Relaxed structures from a DFT study of C on Si's site next to Sn on Si's site in Si (Fd-3m)

They can include metastable forms and reference structures, such as a clean host or a free molecule. Learned potentials proposed many of the starting structures, and made any amorphous part.

A periodic cell (CSi254Sn), relaxed in HSE06:
256
Lattice="-10.8781 10.8781 10.8781 10.8781 -10.8781 10.8781 10.8781 10.8781 -10.8781" pbc="T T T"
Si 9.518 9.518 -9.518
Si 10.884 8.163 -8.158
Si 8.159 10.879 -8.158
Si 9.531 6.807 -6.793
Si 6.81 9.518 -6.788
Si 5.445 5.441 -5.438
Si 10.886 5.447 -5.429
Si 8.181 8.162 -5.419
Si 9.525 4.085 -4.074
Si 14.958 4.1 -4.059
Si 6.807 6.801 -4.074
Si 12.246 6.807 -4.066
Si 4.079 9.519 -4.079
Si 6.79 12.243 -4.093
Si 9.551 9.52 -4.047
Si 5.445 2.721 -2.717
Si 10.886 2.729 -2.712
Si 2.721 5.438 -2.72
Si 8.171 5.446 -2.712
Si 13.605 5.473 -2.686
Si 5.44 8.159 -2.718
Si 10.933 8.169 -2.665
Si 2.719 10.879 -2.72
Si 8.146 10.88 -2.735
Si 5.435 13.617 -2.742
Si 2.717 16.302 -2.707
Si 4.082 1.36 -1.359
Si 9.531 1.365 -1.351
Si 14.957 1.36 -1.359
Si 1.361 4.077 -1.361
Si 6.807 4.085 -1.357
Si 12.246 4.092 -1.352
Si 4.08 6.799 -1.359
Si 9.535 6.808 -1.35
Si 1.359 9.519 -1.359
Si 6.8 9.52 -1.36
Si 4.08 12.249 -1.371
Si 9.498 12.239 -1.385
Si 1.354 14.944 -1.351
Si 4.077 17.677 -1.361
Si 1.359 20.393 -1.359
Si 0 -0.001 0
Si 5.445 0.005 0.001
Si 10.884 0.001 0.004
Si 16.315 0 0.002
Si 2.72 2.719 0
Si 8.181 2.739 0.004
Si 13.601 2.723 0.003
Si 0.001 5.437 -0.001
Si 5.44 5.44 0.001
Si 10.933 5.494 0.01
Si 2.72 8.16 0.002
Si 8.163 8.162 0.004
Si -0.004 10.875 0.003
Si 5.438 10.883 -0.006
Si 10.855 10.88 -0.036
Si 2.719 13.592 0.004
Si 2.715 19.031 0.001
Si 4.076 -1.357 1.359
Si 9.518 -1.359 1.359
Si 14.955 -1.361 1.363
Si 1.352 1.368 1.36
Si 6.81 1.371 1.359
Si 12.24 1.362 1.363
Si 17.676 1.36 1.36
Si 4.079 4.079 1.36
Si 9.551 4.111 1.361
Si 14.96 4.088 1.357
Si 1.359 6.8 1.36
Si 6.8 6.799 1.362
Si 12.324 6.877 1.365
Si 4.08 9.521 1.363
Si 9.526 9.521 1.362
Si 1.358 12.235 1.363
Si 6.798 12.239 1.357
Si 4.078 14.957 1.36
Si 1.349 17.665 1.359
Si 5.437 -2.718 2.719
Si 10.878 -2.72 2.719
Si 16.323 -2.718 2.724
Si 2.715 0.005 2.719
Si 8.159 0.001 2.72
Si 13.593 -0.001 2.724
Si -0.013 2.733 2.719
Si 5.435 2.714 2.72
Si 10.878 2.722 2.722
Si 16.314 2.723 2.716
Si 2.719 5.439 2.721
Si 8.146 5.424 2.722
Si 13.595 5.442 2.722
Si 10.855 8.122 2.721
Si -0.004 8.162 2.716
Si 5.438 8.153 2.724
Si -2.723 10.881 2.722
Si 2.72 10.883 2.724
Si 8.157 10.875 2.716
Si -0.002 13.597 2.722
Si 5.439 13.597 2.719
Si -2.704 16.33 2.722
Si 2.718 16.317 2.72
Si 4.079 -4.078 4.08
Si 14.961 -4.079 4.08
Si 1.362 -1.357 4.081
Si 6.798 -1.359 4.08
Si 12.23 -1.359 4.087
Si -1.363 1.364 4.08
Si 4.076 1.357 4.081
Si 9.515 1.36 4.084
Si 14.954 1.362 4.077
Si 1.355 4.083 4.08
Si 6.79 4.066 4.085
Si 12.236 4.08 4.081
Si -1.373 6.807 4.071
Si 4.08 6.787 4.09
Si 9.498 6.774 4.081
Si 12.192 9.418 4.125
Si 1.358 9.522 4.077
Si 6.798 9.515 4.08
Si -1.36 12.239 4.081
Si 4.078 12.246 4.087
Si 9.522 12.232 4.073
Si -4.055 14.977 4.08
Si 1.359 14.961 4.083
Si 2.723 -2.716 5.443
Si 8.16 -2.72 5.438
Si 13.598 -2.72 5.439
Si 0 0.003 5.441
Si 5.436 -0.003 5.443
Si 16.313 0.001 5.433
Si -2.727 2.729 5.431
Si 2.717 2.719 5.441
Si 8.151 2.712 5.449
Si 13.595 2.722 5.439
Si -0.01 5.447 5.431
Si 10.873 5.431 5.444
Si -2.774 8.169 5.384
Si 2.719 8.163 5.433
Si 8.156 8.152 5.44
Si -0.002 10.881 5.439
Si 5.439 10.878 5.439
Si -2.712 13.603 5.444
Si 10.865 -0.001 5.452
Si 5.435 5.417 5.459
Si 13.596 8.122 5.462
Si -5.403 10.88 5.462
Si 2.72 13.611 5.452
Si 6.804 -4.085 6.792
Si 12.239 -4.081 6.796
Si 4.082 -1.362 6.807
Si 9.498 -1.36 6.819
Si 1.358 1.361 6.799
Si 6.791 1.351 6.812
Si 12.234 1.36 6.802
Si 4.078 4.047 6.831
Si -1.365 4.085 6.792
Si 9.513 4.072 6.804
Si 14.956 4.111 6.766
Si -4.089 6.808 6.782
Si 1.354 6.807 6.786
Si 6.796 6.791 6.804
Si 12.237 6.774 6.819
Si -1.392 9.52 6.766
Si 4.078 9.518 6.799
Si 9.52 9.514 6.797
Si -4.054 12.239 6.819
Si 1.359 12.242 6.802
Si 6.8 12.236 6.796
Si -6.795 14.956 6.797
Si -2.727 5.446 8.146
Si 2.717 5.452 8.143
Si -0.02 8.162 8.136
Si 8.163 -5.444 8.154
Si 5.449 -2.73 8.155
Si 10.879 -2.72 8.157
Si 2.717 0.002 8.162
Si 8.125 -0.008 8.192
Si -0.005 2.725 8.15
Si 5.429 2.664 8.213
Si 10.868 2.712 8.166
Si 8.151 5.427 8.166
Si -5.443 8.162 8.154
Si 5.438 8.157 8.16
Si 10.877 8.152 8.161
Si -8.156 10.875 8.16
Si -2.704 10.88 8.171
Si 2.718 10.879 8.158
Si 8.159 10.877 8.158
Si 5.44 13.596 8.157
Si 6.804 -6.805 9.513
Si 9.525 -4.085 9.513
Si 9.505 1.351 9.526
Si -4.082 4.085 9.51
Si 1.358 4.099 9.493
Si 6.789 4.063 9.528
Si -1.365 6.801 9.511
Si 4.077 6.798 9.518
Si 9.513 6.791 9.521
Si -4.079 9.52 9.517
Si 1.349 9.518 9.507
Si 6.798 9.518 9.519
Si 4.095 -4.037 9.561
Si 1.446 -1.354 9.596
Si 6.756 -1.376 9.561
Si 4.074 1.273 9.596
Si 2.718 2.743 10.842
Si 8.16 -8.16 10.877
Si 5.449 -5.443 10.868
Si 8.162 -2.73 10.868
Si -2.722 2.721 10.872
Si 8.104 2.664 10.888
Si -5.44 5.44 10.877
Si -0.001 5.441 10.872
Si 5.436 5.435 10.881
Si 10.858 5.417 10.882
Si -2.721 8.159 10.877
Si 2.714 8.16 10.872
Si 8.157 8.157 10.879
Si 2.954 -2.558 11.039
Si 5.278 -0.235 11.039
C 4.193 -1.474 12.124
Si 1.314 1.405 12.138
Si 9.498 -6.779 12.237
Si 6.756 -4.037 12.222
Si 9.51 -1.362 12.236
Si 6.721 1.273 12.243
Si 9.486 4.046 12.239
Si -1.358 4.078 12.234
Si 4.077 4.072 12.24
Si -4.08 6.799 12.237
Si 1.359 6.799 12.235
Si 6.799 6.798 12.24
Si 5.278 -2.558 13.363
Sn 2.883 -0.164 13.434
Si 8.125 -5.405 13.59
Si 0.006 2.714 13.594
Si 5.475 2.742 13.599
Si -2.719 5.438 13.596
Si 2.723 5.44 13.595
Si 6.791 -6.786 14.949
Si 4.074 -4.002 14.871
Si 6.721 -1.354 14.871
Si 4.179 1.405 15.003
Si -4.078 4.077 14.956
Si 1.366 4.076 14.951
Si -1.357 6.797 14.956
Si 5.429 -5.385 16.262
Si 0.006 -0.003 16.311
Si -2.715 2.716 16.313
Si 2.723 2.714 16.311
Si -5.438 5.437 16.316
Si 0.004 5.435 16.313
Si 4.077 -1.358 17.67
Si 1.366 1.354 17.674
Si -1.356 4.075 17.673
Si 0.004 2.716 19.032
Si -1.357 1.358 20.395

A periodic cell (CSi254Sn), relaxed in DD-r2SCAN (8.5% exact exchange):
256
Lattice="-10.8755 10.8755 10.8755 10.8755 -10.8755 10.8755 10.8755 10.8755 -10.8755" pbc="T T T"
Si 9.516 9.515 -9.516
Si 10.881 8.16 -8.157
Si 8.157 10.875 -8.156
Si 9.529 6.805 -6.792
Si 6.809 9.515 -6.787
Si 5.445 5.439 -5.437
Si 10.884 5.444 -5.429
Si 8.179 8.159 -5.419
Si 9.524 4.083 -4.074
Si 14.955 4.097 -4.059
Si 6.805 6.799 -4.074
Si 12.244 6.804 -4.066
Si 4.079 9.516 -4.079
Si 6.789 12.239 -4.092
Si 9.548 9.517 -4.048
Si 5.445 2.72 -2.717
Si 10.884 2.728 -2.712
Si 2.721 5.437 -2.72
Si 8.169 5.444 -2.712
Si 13.602 5.47 -2.686
Si 5.44 8.157 -2.718
Si 10.93 8.166 -2.666
Si 2.718 10.876 -2.72
Si 8.145 10.877 -2.735
Si 5.435 13.613 -2.741
Si 2.717 16.297 -2.707
Si 4.082 1.359 -1.36
Si 9.529 1.364 -1.352
Si 14.954 1.359 -1.359
Si 1.361 4.075 -1.362
Si 6.805 4.083 -1.357
Si 12.244 4.091 -1.352
Si 4.079 6.797 -1.359
Si 9.533 6.806 -1.351
Si 1.359 9.516 -1.359
Si 6.799 9.517 -1.36
Si 4.079 12.245 -1.371
Si 9.496 12.236 -1.385
Si 1.354 14.94 -1.352
Si 4.077 17.672 -1.361
Si 1.359 20.388 -1.359
Si 0.001 -0.001 -0.001
Si 5.444 0.004 0.001
Si 10.881 0 0.003
Si 16.312 -0.001 0.001
Si 2.72 2.718 -0.001
Si 8.179 2.737 0.003
Si 13.598 2.722 0.002
Si 0.002 5.435 -0.002
Si 5.44 5.438 0
Si 10.93 5.49 0.009
Si 2.719 8.158 0.001
Si 8.161 8.159 0.003
Si -0.003 10.871 0.002
Si 5.437 10.879 -0.006
Si 10.853 10.877 -0.037
Si 2.718 13.588 0.003
Si 2.714 19.026 0.001
Si 4.076 -1.358 1.358
Si 9.516 -1.36 1.358
Si 14.951 -1.361 1.362
Si 1.352 1.366 1.359
Si 6.809 1.369 1.358
Si 12.238 1.36 1.362
Si 17.672 1.359 1.359
Si 4.079 4.077 1.36
Si 9.548 4.109 1.36
Si 14.957 4.086 1.357
Si 1.359 6.797 1.359
Si 6.799 6.796 1.361
Si 12.321 6.873 1.364
Si 4.079 9.518 1.362
Si 9.523 9.517 1.361
Si 1.358 12.231 1.362
Si 6.797 12.235 1.356
Si 4.078 14.953 1.359
Si 1.349 17.661 1.358
Si 5.436 -2.718 2.718
Si 10.876 -2.72 2.718
Si 16.319 -2.719 2.723
Si 2.715 0.004 2.718
Si 8.157 0 2.719
Si 13.59 -0.001 2.723
Si -0.012 2.731 2.717
Si 5.434 2.713 2.719
Si 10.876 2.72 2.721
Si 16.311 2.722 2.715
Si 2.718 5.437 2.719
Si 8.145 5.422 2.721
Si 13.592 5.44 2.721
Si 10.853 8.12 2.72
Si -0.003 8.159 2.715
Si 5.437 8.15 2.723
Si -2.722 10.877 2.721
Si 2.72 10.879 2.723
Si 8.156 10.872 2.715
Si -0.002 13.593 2.721
Si 5.438 13.593 2.718
Si -2.704 16.325 2.721
Si 2.718 16.312 2.719
Si 4.078 -4.078 4.078
Si 14.957 -4.079 4.079
Si 1.362 -1.357 4.08
Si 6.797 -1.36 4.078
Si 12.228 -1.36 4.085
Si -1.363 1.363 4.078
Si 4.076 1.356 4.08
Si 9.513 1.359 4.082
Si 14.951 1.36 4.075
Si 1.356 4.081 4.078
Si 6.789 4.064 4.083
Si 12.234 4.078 4.079
Si -1.372 6.804 4.069
Si 4.079 6.785 4.088
Si 9.496 6.772 4.079
Si 12.189 9.415 4.124
Si 1.358 9.518 4.075
Si 6.797 9.512 4.079
Si -1.359 12.236 4.079
Si 4.078 12.242 4.086
Si 9.52 12.228 4.072
Si -4.053 14.973 4.079
Si 1.359 14.956 4.082
Si 2.722 -2.717 5.441
Si 8.159 -2.721 5.436
Si 13.595 -2.72 5.437
Si 0.001 0.002 5.439
Si 5.435 -0.004 5.441
Si 10.863 -0.002 5.45
Si 16.31 0 5.432
Si -2.726 2.728 5.429
Si 2.716 2.718 5.439
Si 8.149 2.71 5.447
Si 13.592 2.72 5.437
Si -0.009 5.444 5.429
Si 10.871 5.429 5.442
Si 8.154 8.149 5.439
Si -2.772 8.166 5.383
Si 2.718 8.16 5.432
Si -0.002 10.878 5.437
Si 5.438 10.874 5.437
Si -2.71 13.599 5.442
Si 2.72 13.606 5.45
Si 5.435 5.415 5.456
Si 13.593 8.12 5.46
Si -5.402 10.877 5.46
Si 6.803 -4.085 6.79
Si 12.237 -4.081 6.794
Si 4.081 -1.363 6.805
Si 9.497 -1.361 6.816
Si 1.358 1.36 6.797
Si 6.79 1.35 6.81
Si 12.231 1.359 6.8
Si 4.077 4.045 6.828
Si -1.364 4.083 6.789
Si 9.511 4.07 6.802
Si 14.953 4.108 6.765
Si -4.087 6.806 6.78
Si 1.354 6.805 6.784
Si 6.795 6.788 6.802
Si 12.234 6.772 6.817
Si -1.39 9.517 6.765
Si 4.078 9.515 6.797
Si 9.517 9.511 6.796
Si -4.053 12.236 6.816
Si 1.359 12.238 6.8
Si 6.799 12.233 6.794
Si -6.793 14.952 6.796
Si -0.005 2.723 8.148
Si -2.726 5.444 8.144
Si 2.717 5.449 8.141
Si -0.019 8.159 8.134
Si 8.162 -5.444 8.151
Si 5.448 -2.73 8.152
Si 10.877 -2.721 8.154
Si 2.717 0.002 8.159
Si 8.124 -0.008 8.189
Si 5.428 2.664 8.209
Si 10.866 2.71 8.164
Si 8.15 5.425 8.163
Si 10.874 8.149 8.159
Si -5.441 8.159 8.152
Si 5.437 8.154 8.157
Si -8.153 10.872 8.158
Si -2.704 10.877 8.168
Si 2.718 10.876 8.156
Si 8.157 10.873 8.156
Si 5.439 13.592 8.154
Si 6.803 -6.805 9.51
Si 9.523 -4.085 9.51
Si 9.503 1.35 9.523
Si -4.081 4.083 9.508
Si 1.358 4.097 9.491
Si 6.788 4.061 9.525
Si -1.365 6.799 9.508
Si 4.077 6.795 9.515
Si 9.511 6.788 9.518
Si -4.078 9.517 9.514
Si 1.349 9.515 9.504
Si 6.797 9.515 9.516
Si 4.094 -4.037 9.557
Si 1.445 -1.355 9.592
Si 6.756 -1.376 9.557
Si 4.073 1.273 9.592
Si 2.717 2.741 10.839
Si 8.159 -8.159 10.874
Si 5.448 -5.442 10.865
Si 8.161 -2.73 10.865
Si -2.721 2.72 10.868
Si 8.103 2.664 10.885
Si -5.438 5.438 10.874
Si -0.001 5.439 10.868
Si 5.435 5.433 10.878
Si 10.856 5.415 10.878
Si -2.72 8.157 10.873
Si 2.714 8.157 10.869
Si 8.156 8.154 10.876
Si 2.952 -2.56 11.034
Si 5.279 -0.233 11.034
C 4.194 -1.475 12.119
Si 1.313 1.405 12.134
Si 9.497 -6.778 12.234
Si 6.756 -4.037 12.219
Si 9.508 -1.363 12.232
Si 6.721 1.273 12.24
Si 9.485 4.045 12.236
Si -1.358 4.076 12.23
Si 4.077 4.071 12.236
Si -4.079 6.797 12.234
Si 1.359 6.797 12.231
Si 6.798 6.795 12.236
Si 5.279 -2.56 13.361
Sn 2.878 -0.16 13.435
Si 8.124 -5.406 13.586
Si 0.005 2.713 13.59
Si 5.474 2.741 13.596
Si -2.718 5.437 13.592
Si 2.722 5.438 13.591
Si 6.79 -6.785 14.945
Si 4.073 -4.003 14.868
Si 6.721 -1.355 14.868
Si 1.366 4.074 14.947
Si 4.179 1.405 15
Si -4.077 4.075 14.952
Si -1.357 6.795 14.952
Si 5.428 -5.385 16.258
Si 0.005 -0.004 16.308
Si -2.714 2.714 16.309
Si 2.723 2.713 16.308
Si -5.437 5.435 16.311
Si 0.004 5.432 16.309
Si 4.077 -1.358 17.665
Si 1.366 1.352 17.669
Si -1.355 4.073 17.668
Si 0.004 2.714 19.027
Si -1.357 1.357 20.39

A periodic cell (CSi254Sn), relaxed in r2SCAN:
256
Lattice="-10.8885 10.8885 10.8885 10.8885 -10.8885 10.8885 10.8885 10.8885 -10.8885" pbc="T T T"
Si 9.528 9.526 -9.527
Si 10.894 8.17 -8.166
Si 8.167 10.888 -8.166
Si 9.541 6.813 -6.801
Si 6.817 9.526 -6.795
Si 5.451 5.446 -5.444
Si 10.896 5.451 -5.435
Si 8.188 8.169 -5.426
Si 9.535 4.087 -4.079
Si 14.973 4.102 -4.064
Si 6.813 6.807 -4.079
Si 12.258 6.812 -4.071
Si 4.084 9.527 -4.084
Si 9.56 9.528 -4.053
Si 6.797 12.254 -4.097
Si 5.451 2.723 -2.72
Si 10.896 2.731 -2.715
Si 2.724 5.443 -2.723
Si 8.178 5.45 -2.716
Si 13.618 5.476 -2.69
Si 5.446 8.166 -2.722
Si 10.943 8.175 -2.669
Si 2.722 10.889 -2.723
Si 8.154 10.89 -2.738
Si 5.441 13.629 -2.744
Si 2.72 16.317 -2.71
Si 4.087 1.361 -1.361
Si 9.541 1.365 -1.353
Si 14.971 1.361 -1.361
Si 1.363 4.08 -1.363
Si 6.813 4.088 -1.359
Si 12.258 4.095 -1.354
Si 4.084 6.805 -1.361
Si 9.544 6.813 -1.353
Si 1.361 9.527 -1.361
Si 6.807 9.528 -1.362
Si 9.508 12.25 -1.387
Si 4.084 12.259 -1.373
Si 1.356 14.958 -1.353
Si 4.082 17.692 -1.363
Si 1.361 20.412 -1.361
Si 5.45 0.004 0
Si 10.894 0 0.004
Si 16.331 -0.001 0.001
Si 2.723 2.721 -0.001
Si 8.188 2.74 0.003
Si 13.614 2.725 0.002
Si 0.001 5.442 -0.001
Si 5.446 5.444 0
Si 10.943 5.497 0.009
Si 2.723 8.167 0.001
Si 8.171 8.169 0.003
Si -0.003 10.884 0.002
Si 5.443 10.892 -0.006
Si 10.866 10.889 -0.037
Si 2.722 13.604 0.004
Si 2.718 19.048 0
Si 4.081 -1.359 1.36
Si 9.528 -1.361 1.36
Si 14.969 -1.363 1.363
Si 1.354 1.368 1.361
Si 6.817 1.371 1.36
Si 12.252 1.362 1.364
Si 17.693 1.361 1.361
Si 4.084 4.082 1.361
Si 9.559 4.113 1.362
Si 14.974 4.09 1.358
Si 1.361 6.805 1.361
Si 6.807 6.804 1.362
Si 12.335 6.88 1.366
Si 4.084 9.529 1.363
Si 9.535 9.528 1.362
Si 1.36 12.246 1.364
Si 6.805 12.249 1.357
Si 4.083 14.971 1.36
Si 1.351 17.682 1.36
Si 5.443 -2.721 2.721
Si 16.339 -2.722 2.726
Si 2.718 0.004 2.721
Si 8.167 0 2.722
Si 13.606 -0.001 2.726
Si -0.012 2.734 2.721
Si 5.44 2.716 2.722
Si 10.889 2.723 2.724
Si 16.33 2.725 2.718
Si 2.722 5.443 2.723
Si 8.154 5.428 2.724
Si 13.609 5.446 2.724
Si 10.866 8.129 2.723
Si -0.003 8.169 2.718
Si 5.443 8.16 2.726
Si -2.725 10.89 2.724
Si 2.723 10.892 2.726
Si 8.165 10.885 2.718
Si -0.002 13.609 2.724
Si 5.445 13.609 2.721
Si -2.707 16.344 2.724
Si 2.721 16.332 2.722
Si 4.083 -4.083 4.083
Si 14.975 -4.083 4.083
Si 1.364 -1.359 4.084
Si 6.805 -1.361 4.083
Si 12.242 -1.361 4.09
Si -1.364 1.364 4.083
Si 4.08 1.358 4.084
Si 9.524 1.361 4.087
Si 14.969 1.362 4.08
Si 1.357 4.086 4.083
Si 6.797 4.069 4.088
Si 12.248 4.082 4.084
Si -1.374 6.812 4.074
Si 4.084 6.793 4.093
Si 9.508 6.779 4.084
Si 12.202 9.425 4.13
Si 1.36 9.53 4.08
Si 6.805 9.523 4.083
Si 9.531 12.243 4.076
Si -1.361 12.25 4.084
Si 4.083 12.256 4.09
Si -4.058 14.991 4.084
Si 1.361 14.974 4.087
Si 2.726 -2.72 5.447
Si 8.168 -2.724 5.442
Si 13.611 -2.723 5.443
Si 0.001 0.002 5.446
Si 5.441 -0.004 5.447
Si 16.329 0 5.438
Si -2.729 2.731 5.436
Si 2.72 2.721 5.446
Si 13.608 2.723 5.443
Si 10.884 5.435 5.449
Si -0.009 5.451 5.436
Si -2.775 8.175 5.39
Si 2.722 8.17 5.438
Si 8.164 8.159 5.445
Si -0.002 10.89 5.443
Si 5.445 10.887 5.443
Si -2.714 13.615 5.449
Si 10.876 -0.002 5.456
Si 8.159 2.714 5.453
Si 5.441 5.422 5.463
Si 13.609 8.129 5.467
Si -5.408 10.889 5.467
Si 2.723 13.622 5.456
Si 6.811 -4.089 6.798
Si 12.251 -4.085 6.802
Si 4.086 -1.364 6.813
Si 9.508 -1.363 6.824
Si 1.36 1.362 6.805
Si 6.798 1.352 6.818
Si 12.246 1.361 6.808
Si -1.366 4.087 6.798
Si 4.082 4.05 6.836
Si 9.523 4.075 6.81
Si 14.971 4.113 6.773
Si -4.092 6.813 6.788
Si 1.356 6.813 6.792
Si 6.803 6.797 6.81
Si 12.249 6.779 6.825
Si -1.392 9.528 6.773
Si 4.083 9.526 6.805
Si 9.528 9.523 6.804
Si -4.058 12.25 6.825
Si 6.807 12.247 6.802
Si 1.361 12.253 6.808
Si -6.801 14.97 6.804
Si -0.019 8.169 8.144
Si 8.171 -5.45 8.161
Si 5.454 -2.733 8.162
Si 10.89 -2.724 8.164
Si 2.72 0.002 8.169
Si 8.134 -0.008 8.199
Si -0.005 2.726 8.158
Si 5.435 2.667 8.219
Si 10.879 2.714 8.173
Si 8.16 5.432 8.173
Si -2.729 5.45 8.154
Si 2.72 5.456 8.15
Si -5.447 8.169 8.162
Si 5.444 8.164 8.167
Si 10.887 8.159 8.168
Si -8.163 10.885 8.167
Si -2.707 10.89 8.178
Si 2.721 10.888 8.165
Si 8.167 10.886 8.166
Si 5.445 13.609 8.164
Si 6.811 -6.813 9.521
Si 9.534 -4.09 9.521
Si 9.515 1.352 9.535
Si -4.086 4.088 9.519
Si 1.36 4.102 9.502
Si 6.797 4.066 9.536
Si -1.366 6.807 9.519
Si 4.082 6.803 9.526
Si 9.523 6.797 9.529
Si -4.082 9.528 9.526
Si 1.351 9.526 9.516
Si 6.805 9.526 9.528
Si 4.099 -4.043 9.568
Si 1.446 -1.357 9.603
Si 6.764 -1.377 9.568
Si 4.078 1.275 9.603
Si 8.168 -8.168 10.887
Si 5.454 -5.449 10.878
Si 8.17 -2.733 10.878
Si -2.724 2.723 10.881
Si 2.721 2.744 10.852
Si 8.113 2.667 10.897
Si -5.445 5.444 10.887
Si -0.001 5.446 10.881
Si 5.441 5.439 10.891
Si 10.87 5.422 10.891
Si -2.723 8.166 10.887
Si 2.718 8.167 10.882
Si 8.166 8.164 10.889
Si -10.888 10.887 10.888
Si 2.955 -2.564 11.047
Si 5.286 -0.233 11.047
C 4.2 -1.479 12.132
Si 1.313 1.408 12.147
Si 9.508 -6.786 12.248
Si 6.764 -4.043 12.233
Si 9.52 -1.364 12.247
Si -1.36 4.082 12.245
Si -4.084 6.805 12.249
Si 1.361 6.805 12.246
Si 6.73 1.275 12.254
Si 4.082 4.076 12.251
Si 9.497 4.051 12.25
Si 6.806 6.803 12.251
Si 5.286 -2.564 13.378
Sn 2.881 -0.159 13.452
Si 8.134 -5.412 13.603
Si 0.005 2.717 13.607
Si 5.481 2.744 13.612
Si -2.722 5.443 13.609
Si 2.725 5.445 13.607
Si 0.001 8.165 13.609
Si 4.078 -4.008 14.886
Si 6.73 -1.357 14.886
Si 6.798 -6.793 14.963
Si 4.185 1.408 15.019
Si -4.081 4.08 14.97
Si 1.367 4.079 14.965
Si -1.358 6.803 14.97
Si 5.435 -5.392 16.278
Si 0.005 -0.004 16.327
Si -2.717 2.717 16.328
Si 2.726 2.717 16.327
Si -5.443 5.442 16.331
Si 0.004 5.439 16.328
Si 4.082 -1.36 17.686
Si 1.367 1.354 17.69
Si -1.357 4.078 17.689
Si 0.004 2.717 19.05
Si -1.358 1.359 20.414
